Relaxed structures: P-3m1 Pr2O2S(0001) on Fm-3m CaO(100)

5 cells of Pr2O2S(0001) on 6 of CaO(100), with [1-100] along [011]; the film is strained by +1.8% and −2.1% in the plane and +0.3% along its normal. The learned potential PET-MAD placed the film on the substrate, for up to three pairs of terminations. DFT then relaxed up to 6 Å on each side of the interface, with the rest of the substrate held and the rest of the film rigid, and the same atoms of each slab alone.

The interface (48 Ca, 78 O, 30 Pr and 15 S atoms), relaxed in r2SCAN+rVV10:
171
Lattice="-6.7783 0 0 -3.3892 -10.1675 0 0 0 51.2" pbc="T T F"
Ca -8.472 -8.476 6.561
Ca -5.083 -8.476 6.561
O -6.779 -6.781 6.591
O -3.39 -6.781 6.591
Ca -8.472 -5.087 6.561
Ca -5.083 -5.087 6.561
O -6.779 -3.392 6.591
O -3.39 -3.392 6.591
Ca -5.083 -1.698 6.561
Ca -1.694 -1.698 6.561
O -3.39 -0.003 6.591
O -0.001 -0.003 6.591
O -8.474 -8.473 8.936
O -5.085 -8.473 8.936
Ca -6.778 -6.779 8.926
Ca -3.389 -6.779 8.926
O -5.085 -5.084 8.936
O -1.695 -5.084 8.936
Ca -6.778 -3.39 8.926
Ca -3.389 -3.39 8.926
O -5.085 -1.695 8.936
O -1.695 -1.695 8.936
Ca -6.778 -0.001 8.926
Ca -3.389 -0.001 8.926
Ca -8.473 -8.473 11.318
Ca -5.084 -8.473 11.318
O -6.778 -6.778 11.318
O -3.389 -6.778 11.318
Ca -5.084 -5.084 11.318
Ca -1.695 -5.084 11.318
O -6.778 -3.389 11.318
O -3.389 -3.389 11.318
Ca -5.084 -1.695 11.318
Ca -1.695 -1.695 11.318
O -3.389 0 11.318
O 0 0 11.318
O -8.473 -8.473 13.715
O -5.084 -8.473 13.715
Ca -6.778 -6.778 13.715
Ca -3.389 -6.778 13.715
O -5.084 -5.084 13.715
O -1.695 -5.084 13.715
Ca -6.778 -3.389 13.715
Ca -3.389 -3.389 13.715
O -5.084 -1.695 13.715
O -1.695 -1.695 13.715
Ca -3.389 0 13.715
Ca 0 0 13.715
Ca -8.473 -8.473 16.111
Ca -5.084 -8.473 16.111
O -6.778 -6.778 16.111
O -3.389 -6.778 16.111
Ca -5.084 -5.084 16.111
Ca -1.695 -5.084 16.111
O -6.778 -3.389 16.111
O -3.389 -3.389 16.111
Ca -5.084 -1.695 16.111
Ca -1.695 -1.695 16.111
O -3.389 0 16.111
O 0 0 16.111
O -8.473 -8.473 18.508
O -5.084 -8.473 18.508
Ca -6.778 -6.778 18.508
Ca -3.389 -6.778 18.508
O -5.084 -5.084 18.508
O -1.695 -5.084 18.508
Ca -6.778 -3.389 18.508
Ca -3.389 -3.389 18.508
O -5.084 -1.695 18.508
O -1.695 -1.695 18.508
Ca -3.389 0 18.508
Ca 0 0 18.508
O -6.794 -10.15 20.893
Ca -8.475 -8.459 20.919
Ca -5.082 -8.487 20.922
O -6.756 -6.764 20.921
O -3.411 -6.795 20.886
Ca -5.062 -5.093 20.892
Ca -1.717 -5.082 20.876
O -6.738 -3.39 20.914
O -3.427 -3.387 20.859
Ca -5.064 -1.682 20.896
Ca -1.715 -1.697 20.882
O -6.762 -0.015 20.918
O -1.719 -5.027 23.125
O -1.709 -1.769 23.141
Ca -6.797 -3.401 23.207
Ca -6.791 -10.08 23.299
O -5.043 -8.589 23.334
O -8.437 -8.352 23.294
Ca -3.395 -6.849 23.297
Ca -6.811 -6.655 23.277
Ca -3.381 -3.383 23.278
Ca -6.81 -0.128 23.287
O -5.042 -5.113 23.419
O -5.042 -1.65 23.417
O -7.037 -9.547 25.618
O -3.634 -7.295 25.616
O -7.089 -5.457 25.616
O -3.598 -3.344 25.605
O -7.084 -1.19 25.616
Pr -4.818 -5.325 26.099
Pr -4.817 -1.355 26.109
Pr -4.809 -9.342 26.21
Pr -8.197 -7.484 26.243
Pr -1.424 -3.325 26.325
S -9.307 -9.434 28.138
S -5.913 -7.399 28.135
S -2.53 -5.362 28.144
S -5.902 -3.333 28.118
S -2.53 -1.304 28.142
Pr -7.041 -9.437 30.065
Pr -3.651 -7.396 30.066
Pr -7.042 -5.369 30.066
Pr -3.65 -3.333 30.068
Pr -7.042 -1.296 30.066
O -4.752 -9.433 30.693
O -8.142 -7.399 30.693
O -4.752 -5.366 30.693
O -1.363 -3.332 30.693
O -4.752 -1.299 30.693
O -7.059 -9.433 32.468
O -3.67 -7.4 32.468
O -7.059 -5.366 32.468
O -3.67 -3.333 32.468
O -7.059 -1.299 32.468
Pr -4.772 -9.433 33.093
Pr -8.161 -7.399 33.093
Pr -4.772 -5.366 33.093
Pr -1.383 -3.332 33.093
Pr -4.772 -1.299 33.093
S -9.292 -9.435 35.022
S -5.903 -7.401 35.022
S -2.514 -5.367 35.022
S -5.903 -3.334 35.022
S -2.514 -1.3 35.022
Pr -7.036 -9.433 36.949
Pr -3.647 -7.399 36.949
Pr -7.036 -5.366 36.949
Pr -3.647 -3.332 36.949
Pr -7.036 -1.299 36.949
O -4.752 -9.433 37.575
O -8.142 -7.399 37.575
O -4.752 -5.366 37.575
O -1.363 -3.332 37.575
O -4.752 -1.299 37.575
O -7.059 -9.433 39.351
O -3.67 -7.4 39.351
O -7.059 -5.366 39.351
O -3.67 -3.333 39.351
O -7.059 -1.299 39.351
Pr -4.774 -9.435 40.004
Pr -8.163 -7.402 40.004
Pr -4.774 -5.368 40.004
Pr -1.385 -3.335 40.004
Pr -4.774 -1.301 40.004
S -9.285 -9.433 41.976
S -5.896 -7.399 41.976
S -2.507 -5.366 41.976
S -5.896 -3.332 41.976
S -2.507 -1.299 41.976
Pr -7.029 -9.433 43.96
Pr -3.64 -7.4 43.96
Pr -7.029 -5.366 43.96
Pr -3.64 -3.333 43.96
Pr -7.029 -1.299 43.96
O -4.755 -9.434 44.548
O -8.144 -7.4 44.548
O -4.755 -5.367 44.548
O -1.365 -3.333 44.548
O -4.755 -1.3 44.548

The strained slab of P-3m1 Pr2O2S(0001) alone (30 O, 30 Pr and 15 S atoms), relaxed in r2SCAN+rVV10:
75
Lattice="-6.7783 0 0 -3.3892 -10.1675 0 0 0 33.6" pbc="T T F"
O -7.055 -9.428 7.375
O -3.666 -7.395 7.375
O -7.055 -5.361 7.375
O -3.666 -3.328 7.375
O -7.055 -1.294 7.375
Pr -4.778 -9.429 7.974
Pr -8.167 -7.395 7.974
Pr -4.778 -5.361 7.974
Pr -1.389 -3.328 7.974
Pr -4.778 -1.294 7.974
S -9.297 -9.428 9.912
S -5.908 -7.394 9.912
S -2.519 -5.361 9.912
S -5.908 -3.327 9.912
S -2.519 -1.294 9.912
Pr -7.034 -9.428 11.843
Pr -3.645 -7.394 11.843
Pr -7.034 -5.361 11.843
Pr -3.645 -3.327 11.843
Pr -7.034 -1.294 11.843
O -4.747 -9.428 12.472
O -8.136 -7.394 12.472
O -4.747 -5.361 12.472
O -1.357 -3.327 12.472
O -4.747 -1.294 12.472
O -7.053 -9.428 14.248
O -3.664 -7.395 14.248
O -7.053 -5.361 14.248
O -3.664 -3.328 14.248
O -7.053 -1.294 14.248
Pr -4.766 -9.427 14.873
Pr -8.155 -7.394 14.873
Pr -4.766 -5.36 14.873
Pr -1.377 -3.327 14.873
Pr -4.766 -1.293 14.873
S -9.287 -9.429 16.801
S -5.897 -7.396 16.801
S -2.508 -5.362 16.801
S -5.897 -3.329 16.801
S -2.508 -1.295 16.801
Pr -7.03 -9.427 18.729
Pr -3.641 -7.394 18.729
Pr -7.03 -5.36 18.729
Pr -3.641 -3.327 18.729
Pr -7.03 -1.293 18.729
O -4.747 -9.428 19.354
O -8.136 -7.394 19.354
O -4.747 -5.361 19.354
O -1.357 -3.327 19.354
O -4.747 -1.294 19.354
O -7.053 -9.428 21.13
O -3.664 -7.395 21.13
O -7.053 -5.361 21.13
O -3.664 -3.328 21.13
O -7.053 -1.294 21.13
Pr -4.768 -9.43 21.783
Pr -8.158 -7.396 21.783
Pr -4.768 -5.363 21.783
Pr -1.379 -3.329 21.783
Pr -4.768 -1.296 21.783
S -9.279 -9.427 23.755
S -5.89 -7.394 23.755
S -2.501 -5.36 23.755
S -5.89 -3.327 23.755
S -2.501 -1.293 23.755
Pr -7.023 -9.428 25.739
Pr -3.634 -7.394 25.739
Pr -7.023 -5.361 25.739
Pr -3.634 -3.327 25.739
Pr -7.023 -1.294 25.739
O -4.749 -9.428 26.327
O -8.138 -7.395 26.327
O -4.749 -5.362 26.327
O -1.36 -3.328 26.327
O -4.749 -1.295 26.327
